Relaxed crystal structures

Ba8In8O19 (Cm), relaxed in r2SCAN:
{"group": "Cm", "cell": {"a": 8.632, "b": 16.593, "c": 8.498, "beta": 91.66}, "sites": [["Ba", "4b", 0, 0.1372, 0], ["Ba", "4b", -0.0008, 0.36, 0.5024], ["Ba", "4b", 0.0183, 0.3614, 0.9884], ["Ba", "4b", 0.0235, 0.1454, 0.4871], ["In", "2a", 0.2398, 0, 0.7801], ["In", "2a", 0.3007, 0, 0.2261], ["In", "2a", 0.7503, 0, 0.3308], ["In", "2a", 0.8013, 0, 0.6852], ["In", "4b", 0.2585, 0.2526, 0.2419], ["In", "4b", 0.2576, 0.2527, 0.7441], ["O", "2a", 0.0053, 0, 0.8278], ["O", "2a", 0.365, 0, 0.9926], ["O", "2a", 0.5077, 0, 0.3554], ["O", "4b", 0.0074, 0.2412, 0.7469], ["O", "4b", 0.008, 0.2595, 0.2471], ["O", "4b", 0.2162, 0.1133, 0.2605], ["O", "4b", 0.2198, 0.3883, 0.7602], ["O", "4b", 0.2604, 0.2583, 0.4926], ["O", "4b", 0.2619, 0.243, 0.9933], ["O", "4b", 0.275, 0.1144, 0.702], ["O", "4b", 0.2832, 0.39, 0.2181]]}

Ra8Ga8O19 (C2/m), relaxed in r2SCAN:
{"group": "C2/m", "cell": {"a": 8.981, "b": 16.413, "c": 7.866, "beta": 92.18}, "sites": [["Ra", "8j", 0.2207, 0.1374, 0.504], ["Ra", "8j", 0.2254, 0.131, 0.9867], ["Ga", "4i", 0.0471, 0, 0.2307], ["Ga", "4i", 0.4644, 0, 0.3341], ["Ga", "8j", 0.0245, 0.2858, 0.753], ["O", "2a", 0, 0, 0], ["O", "4g", 0, 0.2602, 0], ["O", "4h", 0, 0.2665, 0.5], ["O", "4i", 0.2598, 0, 0.264], ["O", "8j", 0.0119, 0.1011, 0.7153], ["O", "8j", 0.0282, 0.3985, 0.2386], ["O", "8j", 0.2256, 0.2596, 0.7579]]}

Sr8Ga8O19 (Cm), relaxed in r2SCAN:
{"group": "Cm", "cell": {"a": 7.876, "b": 15.61, "c": 7.732, "beta": 91.73}, "sites": [["Sr", "4b", 0, 0.137, 0], ["Sr", "4b", -0.0207, 0.3592, 0.4962], ["Sr", "4b", -0.0044, 0.3603, 0.9814], ["Sr", "4b", 0.0169, 0.1427, 0.4865], ["Ga", "2a", 0.2279, 0, 0.7847], ["Ga", "2a", 0.3002, 0, 0.2251], ["Ga", "2a", 0.7397, 0, 0.337], ["Ga", "2a", 0.7973, 0, 0.6831], ["Ga", "4b", 0.2477, 0.2632, 0.2398], ["Ga", "4b", 0.2456, 0.2625, 0.7407], ["O", "2a", -0.0049, 0, 0.829], ["O", "2a", 0.3562, 0, 0.9926], ["O", "2a", 0.5026, 0, 0.3579], ["O", "4b", -0.0043, 0.2425, 0.743], ["O", "4b", -0.0032, 0.2575, 0.241], ["O", "4b", 0.212, 0.1062, 0.2581], ["O", "4b", 0.2117, 0.392, 0.75], ["O", "4b", 0.2475, 0.2592, 0.4898], ["O", "4b", 0.2482, 0.249, 0.9906], ["O", "4b", 0.263, 0.1083, 0.7066], ["O", "4b", 0.2734, 0.3937, 0.2249]]}

Sr8Sc4Ga4O19 (Cm), relaxed in r2SCAN:
{"group": "Cm", "cell": {"a": 8.245, "b": 15.081, "c": 8.143, "beta": 92.4}, "sites": [["Sr", "4b", 0, 0.1353, 0], ["Sr", "4b", -0.0034, 0.3625, 0.4997], ["Sr", "4b", 0.0173, 0.363, 0.9791], ["Sr", "4b", 0.0241, 0.1414, 0.4805], ["Ga", "2a", 0.2322, 0, 0.7822], ["Ga", "2a", 0.3071, 0, 0.2175], ["Ga", "2a", 0.7458, 0, 0.3241], ["Ga", "2a", 0.8011, 0, 0.6812], ["Sc", "4b", 0.2585, 0.2524, 0.2382], ["Sc", "4b", 0.2566, 0.2526, 0.7383], ["O", "2a", 0.0065, 0, 0.8096], ["O", "2a", 0.3431, 0, 0.9906], ["O", "2a", 0.5126, 0, 0.3284], ["O", "4b", 0.0061, 0.2374, 0.7416], ["O", "4b", 0.0079, 0.264, 0.24], ["O", "4b", 0.2134, 0.1063, 0.2616], ["O", "4b", 0.2111, 0.3954, 0.7556], ["O", "4b", 0.2591, 0.2612, 0.4879], ["O", "4b", 0.2598, 0.2414, 0.9882], ["O", "4b", 0.2804, 0.1071, 0.6938], ["O", "4b", 0.2946, 0.3961, 0.2154]]}

Ra8In8O19 (Cm), relaxed in r2SCAN:
{"group": "Cm", "cell": {"a": 8.782, "b": 16.766, "c": 8.591, "beta": 91.31}, "sites": [["Ra", "4b", 0, 0.134, 0], ["Ra", "4b", -0.005, 0.3612, 0.5022], ["Ra", "4b", 0.0099, 0.3648, 0.9959], ["Ra", "4b", 0.0175, 0.1415, 0.4955], ["In", "2a", 0.2331, 0, 0.7732], ["In", "2a", 0.288, 0, 0.2299], ["In", "2a", 0.7411, 0, 0.3309], ["In", "2a", 0.7858, 0, 0.6803], ["In", "4b", 0.2548, 0.2536, 0.2462], ["In", "4b", 0.2536, 0.2537, 0.749], ["O", "2a", -0.0006, 0, 0.7905], ["O", "2a", 0.3268, 0, 0.9946], ["O", "2a", 0.5032, 0, 0.3292], ["O", "4b", 0.0034, 0.2422, 0.7518], ["O", "4b", 0.0043, 0.2572, 0.2497], ["O", "4b", 0.2188, 0.1144, 0.2681], ["O", "4b", 0.2194, 0.3881, 0.7639], ["O", "4b", 0.2557, 0.2575, 0.4972], ["O", "4b", 0.2575, 0.2447, 0.9978], ["O", "4b", 0.2733, 0.1155, 0.7121], ["O", "4b", 0.2799, 0.3897, 0.2252]]}

Ba8Ga8O19 (C2/m), relaxed in r2SCAN:
{"group": "C2/m", "cell": {"a": 8.222, "b": 15.925, "c": 7.954, "beta": 91.33}, "sites": [["Ba", "8j", 0.2337, 0.1364, 0.4972], ["Ba", "8j", 0.2403, 0.1307, 0.9977], ["Ga", "4i", 0.0321, 0, 0.2294], ["Ga", "4i", 0.4741, 0, 0.3312], ["Ga", "8j", 0.0016, 0.2665, 0.2484], ["O", "2a", 0, 0, 0], ["O", "4g", 0, 0.2519, 0], ["O", "4h", 0, 0.2594, 0.5], ["O", "4i", 0.256, 0, 0.2659], ["O", "8j", 0.0263, 0.1067, 0.7216], ["O", "8j", 0.0282, 0.3928, 0.2392], ["O", "8j", 0.2487, 0.2551, 0.7539]]}

Ca8Ga8O19 (Cm), relaxed in r2SCAN:
{"group": "Cm", "cell": {"a": 7.753, "b": 14.576, "c": 7.644, "beta": 92.49}, "sites": [["Ca", "4b", 0, 0.14, 0], ["Ca", "4b", 0.0029, 0.3584, 0.5029], ["Ca", "4b", 0.0326, 0.3587, 0.975], ["Ca", "4b", 0.0318, 0.1475, 0.472], ["Ga", "2a", 0.2475, 0, 0.7877], ["Ga", "2a", 0.3191, 0, 0.2206], ["Ga", "2a", 0.7604, 0, 0.3256], ["Ga", "2a", 0.8209, 0, 0.6849], ["Ga", "4b", 0.2624, 0.251, 0.2327], ["Ga", "4b", 0.2617, 0.2513, 0.7334], ["O", "2a", 0.0175, 0, 0.8519], ["O", "2a", 0.3952, 0, 0.991], ["O", "2a", 0.519, 0, 0.369], ["O", "4b", 0.0104, 0.2369, 0.736], ["O", "4b", 0.011, 0.2664, 0.2366], ["O", "4b", 0.2079, 0.1084, 0.2513], ["O", "4b", 0.2145, 0.3921, 0.7513], ["O", "4b", 0.264, 0.263, 0.482], ["O", "4b", 0.2642, 0.2382, 0.9827], ["O", "4b", 0.2801, 0.1095, 0.6807], ["O", "4b", 0.2919, 0.3929, 0.2005]]}
